Relaxed point defects in BiScO3 (Pnma)

Each is one defect in a periodic cell, named by the atoms that it adds and removes. Nearby atoms may have rearranged, and its site needn't be the most stable one. Unless it was free, the lattice is the bulk crystal's, which may come from another functional.

One interstitial Na atom (Bi32NaO96Sc32, charge +1), loosely relaxed in r2SCAN:
161
Lattice="-11.6108 0 0 0 0 -11.6404 0 -16.2237 0" pbc="T T T"
O -11.396 -6.619 -11.575
O -5.617 -6.643 -11.57
O -11.462 -1.484 -11.576
O -9.058 -14.389 -11.403
O -3.253 -14.347 -11.352
O -9.061 -9.988 -11.393
O -3.236 -10.023 -11.396
O -5.525 -1.697 -11.356
O -6.867 -3.993 -10.76
O -0.927 -4.039 -10.751
O -6.907 -12.195 -10.561
O -1.084 -12.165 -10.525
Sc -7.42 -14.197 -10.255
Bi -10.509 -12.178 -10.285
Bi -4.71 -12.249 -10.309
Bi -10.58 -15.916 -10.201
Bi -4.774 -15.895 -10.171
Sc -1.578 -14.188 -10.234
Sc -7.443 -10.193 -10.246
Sc -1.561 -10.138 -10.244
Bi -4.802 -8.697 -10.226
Bi -10.523 -8.446 -10.19
Sc -7.166 -6.111 -10.185
Na -3.999 -6.13 -10.158
Sc -1.243 -6.092 -10.185
Bi -4.775 -3.501 -10.177
Sc -1.425 -1.992 -10.209
Sc -7.379 -1.908 -10.219
Bi -10.395 -3.989 -9.984
O -7.057 -16.193 -9.691
O -1.226 -16.215 -9.669
O -7.054 -8.161 -9.708
O -1.177 -8.107 -9.668
O -11.228 -14.019 -9.111
O -5.44 -14.015 -9.083
O -5.456 -10.408 -9.074
O -11.217 -10.328 -9.121
O -11.365 -5.52 -8.792
O -5.63 -5.477 -8.798
O -11.463 -2.531 -8.768
O -8.523 -5.556 -8.698
O -8.617 -2.575 -8.714
O -2.803 -2.521 -8.712
O -5.81 -2.417 -8.658
O -2.593 -5.647 -8.598
O -8.326 -13.999 -8.365
O -2.513 -13.995 -8.356
O -8.339 -10.346 -8.373
O -2.53 -10.295 -8.382
O -4.114 -16.201 -7.814
O -9.909 -8.112 -7.829
O -4.111 -8.08 -7.842
O -9.904 0.001 -7.82
Bi -7.514 -4.049 -7.518
Bi -1.767 -4.009 -7.468
Bi -7.654 -15.912 -7.278
Bi -1.849 -15.912 -7.297
Bi -7.665 -8.413 -7.31
Bi -1.891 -8.341 -7.325
Sc -10.106 -6.104 -7.258
Sc -4.371 -6.061 -7.257
Sc -10.135 -1.991 -7.254
Sc -10.277 -14.199 -7.242
Sc -4.473 -14.183 -7.22
Bi -7.61 -12.168 -7.205
Bi -1.793 -12.13 -7.214
Sc -10.291 -10.137 -7.233
Sc -4.469 -10.128 -7.211
Sc -4.357 -1.955 -7.221
O -9.797 -12.17 -6.93
O -3.975 -12.152 -6.92
O -9.662 -4.046 -6.694
O -3.883 -4.025 -6.712
O -6.106 -14.397 -6.061
O -0.306 -14.412 -6.088
O -0.319 -9.955 -6.095
O -6.111 -9.923 -6.08
O -8.523 -6.634 -5.915
O -2.758 -6.61 -5.885
O -8.526 -1.457 -5.898
O -2.747 -1.463 -5.894
O -8.864 -9.604 -5.757
O -8.859 -14.74 -5.746
O -3.065 -14.733 -5.736
O -3.069 -9.578 -5.746
O -11.283 -6.261 -5.574
O -5.489 -6.238 -5.566
O -11.291 -1.808 -5.558
O -5.485 -1.784 -5.523
O -1.912 -12.17 -4.957
O -7.722 -12.165 -4.94
O -1.818 -4.051 -4.733
O -7.611 -4.046 -4.675
Bi -9.81 -4.063 -4.458
Bi -3.999 -4.065 -4.452
Sc -7.281 -14.209 -4.394
Sc -1.452 -14.23 -4.398
Sc -7.267 -10.098 -4.395
Sc -1.461 -10.095 -4.411
Bi -9.745 -7.82 -4.379
Bi -3.936 -7.819 -4.391
Sc -7.134 -6.087 -4.417
Sc -1.314 -6.084 -4.418
Sc -7.145 -2.026 -4.403
Sc -1.331 -2.023 -4.41
Bi -9.798 -0.297 -4.395
Bi -3.933 -0.273 -4.379
Bi -9.852 -12.155 -4.179
Bi -4.029 -12.192 -4.193
O -7.495 -16.207 -3.768
O -1.67 -16.221 -3.828
O -7.501 -8.111 -3.823
O -1.689 -8.108 -3.828
O -9.091 -5.902 -3.301
O -3.275 -5.888 -3.28
O -9.114 -2.183 -3.304
O -3.29 -2.21 -3.283
O -8.86 -13.659 -2.954
O -3.047 -13.696 -2.958
O -8.852 -10.658 -2.961
O -3.033 -10.692 -2.97
O -5.969 -13.715 -2.86
O -0.148 -13.646 -2.891
O -5.935 -10.696 -2.905
O -0.143 -10.667 -2.894
O -6.188 -5.918 -2.539
O -0.38 -5.891 -2.543
O -6.226 -2.184 -2.492
O -0.406 -2.213 -2.543
O -10.459 -16.211 -2.02
O -10.403 -8.106 -2.003
O -4.583 -8.131 -1.977
O -4.638 -0.027 -1.923
Bi -6.954 -12.173 -1.67
Bi -1.155 -12.154 -1.672
Bi -6.897 -0.244 -1.575
Sc -10.201 -14.217 -1.461
Sc -10.193 -10.108 -1.467
Sc -4.371 -10.139 -1.496
Bi -6.853 -7.797 -1.451
Bi -1.022 -7.803 -1.47
Sc -4.221 -6.098 -1.453
Bi -1.052 -0.287 -1.472
Sc -4.376 -14.234 -1.442
Sc -10.012 -6.072 -1.424
Bi -6.957 -4.09 -1.376
Bi -1.1 -4.052 -1.362
Sc -10.064 -2.016 -1.443
Sc -4.24 -2.033 -1.449
O -4.761 -4.068 -1.122
O -10.508 -4.045 -1.134
O -10.645 -12.166 -0.896
O -4.825 -12.196 -0.923
O -8.331 -6.216 -0.3
O -8.416 -1.752 -0.303
O -2.586 -6.218 -0.202
O -2.627 -1.93 -0.233
O -5.973 -14.71 -0.074
O -0.191 -14.725 -0.103
O -6.004 -9.719 -0.117
O -0.177 -9.601 -0.108

One interstitial Na atom (Bi32NaO96Sc32, charge -1), relaxed in r2SCAN:
161
Lattice="-11.6108 0 0 0 0 -11.6404 0 -16.2237 0" pbc="T T T"
O -5.677 -6.651 -11.575
O -11.455 -6.622 -11.571
O -11.496 -1.478 -11.601
O -3.104 -14.273 -11.508
O -9.052 -14.403 -11.361
O -9.051 -9.967 -11.405
O -3.218 -9.918 -11.385
O -0.965 -4.059 -10.754
O -6.921 -4.033 -10.766
O -6.898 -12.158 -10.585
O -1.065 -12.154 -10.506
Sc -7.321 -14.209 -10.273
Sc -1.569 -14.191 -10.256
Bi -10.493 -12.166 -10.276
Sc -7.416 -10.155 -10.261
Bi -10.517 -15.899 -10.211
Bi -4.706 -12.214 -10.25
Sc -1.556 -10.126 -10.236
Bi -4.775 -8.549 -10.213
Bi -10.534 -8.416 -10.191
Sc -7.256 -6.091 -10.207
Sc -1.36 -6.103 -10.196
Na -4.289 -5.62 -10.23
Sc -7.383 -2.045 -10.233
Sc -1.293 -1.992 -10.184
Bi -4.699 -16.13 -10.068
Bi -4.328 -2.858 -10.112
Bi -10.343 -4.081 -9.923
O -1.222 -16.22 -9.67
O -7.086 -8.146 -9.703
O -6.933 -0.021 -9.713
O -1.172 -8.11 -9.647
O -11.207 -14.031 -9.127
O -5.426 -10.356 -9.091
O -11.199 -10.312 -9.123
O -5.51 -13.872 -9.028
O -8.676 -5.513 -8.787
O -11.441 -2.578 -8.759
O -11.472 -5.533 -8.731
O -8.659 -2.66 -8.742
O -5.893 -5.67 -8.568
O -2.72 -5.647 -8.631
O -2.65 -2.523 -8.571
O -5.918 -2.566 -8.457
O -8.328 -14.028 -8.403
O -2.52 -14.016 -8.378
O -8.319 -10.356 -8.384
O -2.51 -10.296 -8.371
O -4.183 -16.211 -7.836
O -9.892 -8.112 -7.832
O -4.113 -8.102 -7.789
O -9.885 -0.02 -7.844
Bi -7.362 -4.137 -7.598
Bi -1.741 -4.154 -7.427
Bi -7.647 -15.929 -7.289
Bi -1.826 -15.902 -7.286
Sc -10.265 -14.215 -7.264
Sc -4.485 -14.156 -7.255
Bi -7.652 -8.415 -7.319
Bi -1.875 -8.36 -7.293
Bi -7.611 -12.194 -7.236
Bi -1.794 -12.138 -7.22
Sc -10.273 -10.139 -7.242
Sc -4.469 -10.127 -7.212
Sc -10.124 -6.09 -7.234
Sc -4.401 -6.1 -7.235
Sc -10.117 -2.046 -7.244
Sc -4.374 -1.982 -7.135
O -9.804 -12.184 -6.965
O -3.97 -12.148 -6.959
O -3.895 -4.046 -6.671
O -9.771 -4.067 -6.647
O -6.105 -14.406 -6.085
O -0.307 -14.44 -6.11
O -6.093 -9.948 -6.061
O -0.295 -9.949 -6.087
O -8.528 -6.647 -5.923
O -2.744 -6.612 -5.88
O -8.54 -1.456 -5.911
O -2.761 -1.42 -5.879
O -8.851 -14.729 -5.778
O -3.062 -14.729 -5.767
O -8.851 -9.622 -5.772
O -3.049 -9.602 -5.742
O -11.305 -6.313 -5.557
O -11.309 -1.78 -5.561
O -5.462 -6.231 -5.479
O -5.477 -1.774 -5.478
O -7.729 -12.173 -4.961
O -1.893 -12.166 -4.977
O -1.82 -4.053 -4.7
O -7.638 -4.055 -4.627
Sc -7.26 -14.223 -4.412
Sc -1.465 -14.198 -4.412
Sc -7.256 -10.122 -4.378
Sc -1.456 -10.123 -4.406
Bi -9.755 -7.859 -4.392
Bi -3.952 -7.836 -4.374
Sc -7.162 -6.089 -4.395
Sc -1.324 -6.105 -4.394
Bi -9.829 -4.067 -4.443
Bi -4.009 -4.088 -4.419
Sc -7.168 -2.023 -4.39
Sc -1.343 -2.005 -4.407
Bi -9.791 -0.281 -4.409
Bi -3.956 -0.232 -4.367
Bi -9.83 -12.166 -4.182
Bi -4.095 -12.157 -4.151
O -7.497 -16.195 -3.818
O -1.676 -16.188 -3.821
O -7.511 -8.129 -3.834
O -1.69 -8.129 -3.821
O -9.133 -5.949 -3.313
O -3.288 -5.92 -3.281
O -9.137 -2.151 -3.306
O -3.292 -2.174 -3.311
O -8.837 -13.677 -2.953
O -5.842 -13.612 -3.022
O -3.027 -13.648 -2.974
O -8.881 -10.64 -2.989
O -0.15 -13.669 -2.88
O -5.908 -10.711 -2.905
O -3.016 -10.693 -2.937
O -0.152 -10.697 -2.883
O -6.221 -2.197 -2.567
O -6.24 -5.942 -2.514
O -0.431 -5.909 -2.517
O -0.443 -2.193 -2.533
O -10.491 -16.197 -2.023
O -4.631 -16.216 -1.964
O -10.458 -8.125 -2.011
O -4.597 -8.126 -2.006
Bi -1.182 -12.186 -1.669
Bi -6.87 -12.298 -1.607
Sc -10.198 -10.124 -1.465
Sc -4.376 -10.111 -1.469
Bi -1.059 -7.835 -1.455
Sc -4.255 -6.113 -1.458
Sc -4.278 -2.03 -1.531
Bi -6.888 -0.243 -1.488
Bi -1.047 -0.231 -1.486
Sc -10.178 -14.207 -1.447
Sc -4.343 -14.229 -1.436
Bi -6.909 -7.812 -1.445
Sc -10.065 -6.086 -1.44
Sc -10.087 -2.024 -1.445
Bi -6.91 -4.055 -1.347
Bi -1.122 -4.047 -1.344
O -10.531 -4.051 -1.176
O -4.728 -4.069 -1.227
O -10.634 -12.176 -0.889
O -4.78 -12.159 -0.909
O -6.164 -14.49 -0.361
O -8.412 -6.314 -0.304
O -2.684 -6.252 -0.157
O -8.535 -1.742 -0.21
O -0.159 -14.732 -0.107
O -5.969 -9.647 -0.093
O -0.175 -9.604 -0.103
O -2.727 -1.982 -0.143
O -5.752 -1.56 -0.01

One interstitial Na atom (Bi32NaO96Sc32, atomic moments summing to 0.8 μB), loosely relaxed in r2SCAN:
161
Lattice="-11.6108 0 0 0 0 -11.6404 0 -16.2237 0" pbc="T T T"
O -11.431 -6.617 -11.565
O -5.659 -6.644 -11.565
O -11.507 -1.488 -11.603
O -5.721 -1.518 -11.595
O -9.053 -14.398 -11.398
O -3.234 -14.364 -11.384
O -9.057 -9.992 -11.401
O -3.238 -9.973 -11.375
O -0.963 -4.056 -10.752
O -6.82 -3.988 -10.746
O -6.902 -12.19 -10.547
O -1.085 -12.165 -10.514
Sc -7.401 -14.205 -10.256
Bi -10.508 -12.167 -10.283
Bi -4.716 -12.226 -10.292
Sc -7.432 -10.174 -10.251
Bi -10.56 -15.921 -10.203
Bi -4.779 -15.924 -10.182
Sc -1.578 -14.196 -10.245
Sc -1.56 -10.133 -10.233
Bi -4.791 -8.61 -10.214
Bi -10.535 -8.426 -10.188
Sc -7.211 -6.081 -10.191
Sc -1.322 -6.1 -10.186
Bi -4.46 -3.098 -10.226
Sc -7.379 -1.978 -10.22
Sc -1.367 -1.998 -10.203
Na -4.206 -5.857 -10.143
Bi -10.377 -4.046 -9.947
O -7.045 -16.218 -9.681
O -1.213 -16.221 -9.666
O -7.09 -8.152 -9.714
O -1.166 -8.113 -9.654
O -11.213 -14.031 -9.133
O -5.438 -14.015 -9.095
O -5.442 -10.372 -9.085
O -11.209 -10.322 -9.122
O -8.638 -5.498 -8.776
O -11.465 -2.555 -8.765
O -11.445 -5.52 -8.746
O -8.651 -2.628 -8.748
O -2.75 -2.542 -8.659
O -5.863 -5.652 -8.57
O -2.672 -5.667 -8.598
O -5.876 -2.489 -8.555
O -8.318 -14.005 -8.379
O -2.507 -14.006 -8.371
O -8.329 -10.345 -8.377
O -2.52 -10.301 -8.375
O -4.112 -16.221 -7.83
O -9.896 -8.102 -7.839
O -4.114 -8.1 -7.806
O -9.891 -0.011 -7.847
Bi -7.4 -4.099 -7.589
Bi -1.756 -4.095 -7.442
Bi -7.649 -15.927 -7.296
Bi -1.845 -15.921 -7.3
Sc -10.269 -14.205 -7.259
Bi -7.658 -8.4 -7.332
Bi -1.889 -8.346 -7.303
Sc -10.121 -2.031 -7.256
Sc -4.468 -14.192 -7.24
Bi -7.613 -12.17 -7.214
Bi -1.796 -12.144 -7.222
Sc -10.28 -10.13 -7.239
Sc -4.467 -10.132 -7.213
Sc -10.116 -6.081 -7.246
Sc -4.403 -6.094 -7.215
Sc -4.371 -1.976 -7.192
O -9.798 -12.171 -6.951
O -3.977 -12.162 -6.947
O -9.714 -4.057 -6.675
O -3.895 -4.047 -6.687
O -6.089 -14.399 -6.069
O -0.295 -14.407 -6.1
O -6.101 -9.933 -6.074
O -0.299 -9.942 -6.086
O -8.519 -6.634 -5.924
O -2.75 -6.628 -5.864
O -8.538 -1.46 -5.917
O -2.741 -1.455 -5.901
O -8.856 -14.723 -5.77
O -3.054 -14.726 -5.756
O -8.857 -9.606 -5.767
O -3.058 -9.597 -5.74
O -11.293 -6.289 -5.562
O -11.296 -1.806 -5.567
O -5.451 -6.238 -5.465
O -5.473 -1.784 -5.502
O -7.721 -12.163 -4.95
O -1.908 -12.165 -4.963
O -1.823 -4.059 -4.714
O -7.622 -4.048 -4.648
Bi -9.812 -4.054 -4.464
Sc -7.269 -14.228 -4.404
Sc -1.449 -14.22 -4.416
Sc -7.267 -10.089 -4.403
Sc -1.453 -10.1 -4.412
Bi -9.754 -7.825 -4.394
Bi -3.944 -7.827 -4.356
Sc -7.15 -6.076 -4.391
Sc -1.321 -6.095 -4.399
Bi -4.009 -4.082 -4.433
Sc -7.155 -2.021 -4.403
Sc -1.334 -2.019 -4.418
Bi -9.783 -0.287 -4.418
Bi -3.95 -0.256 -4.395
Bi -9.839 -12.159 -4.191
Bi -4.039 -12.175 -4.18
O -7.504 -16.205 -3.825
O -1.656 -16.204 -3.837
O -7.505 -8.111 -3.824
O -1.679 -8.12 -3.81
O -9.118 -5.926 -3.307
O -3.281 -5.906 -3.262
O -9.13 -2.161 -3.308
O -3.287 -2.183 -3.309
O -8.852 -13.66 -2.957
O -3.036 -13.671 -2.96
O -8.851 -10.664 -2.962
O -3.029 -10.686 -2.951
O -5.937 -13.655 -2.905
O -0.148 -13.655 -2.892
O -5.93 -10.679 -2.903
O -0.141 -10.681 -2.893
O -6.215 -5.916 -2.506
O -0.413 -5.899 -2.52
O -6.228 -2.182 -2.541
O -0.43 -2.207 -2.545
O -10.495 -16.202 -2.025
O -4.632 -16.212 -1.998
O -10.436 -8.114 -2.002
O -4.593 -8.12 -1.97
Bi -6.943 -12.167 -1.681
Bi -1.159 -12.166 -1.679
Sc -10.19 -14.209 -1.459
Sc -10.195 -10.112 -1.465
Sc -4.373 -10.117 -1.472
Bi -1.044 -7.818 -1.455
Sc -10.085 -2.027 -1.452
Sc -4.271 -1.997 -1.529
Bi -6.906 -0.264 -1.495
Bi -1.041 -0.246 -1.504
Sc -4.379 -14.229 -1.45
Bi -6.883 -7.794 -1.441
Sc -10.041 -6.074 -1.431
Sc -4.242 -6.086 -1.433
Bi -1.112 -4.051 -1.353
Bi -6.927 -4.053 -1.326
O -10.528 -4.048 -1.16
O -4.732 -4.033 -1.155
O -10.642 -12.171 -0.894
O -4.82 -12.18 -0.908
O -8.374 -6.237 -0.301
O -8.498 -1.755 -0.253
O -2.656 -6.245 -0.151
O -5.998 -14.711 -0.117
O -0.191 -14.724 -0.118
O -5.989 -9.686 -0.099
O -0.18 -9.611 -0.107
O -2.757 -1.981 -0.132
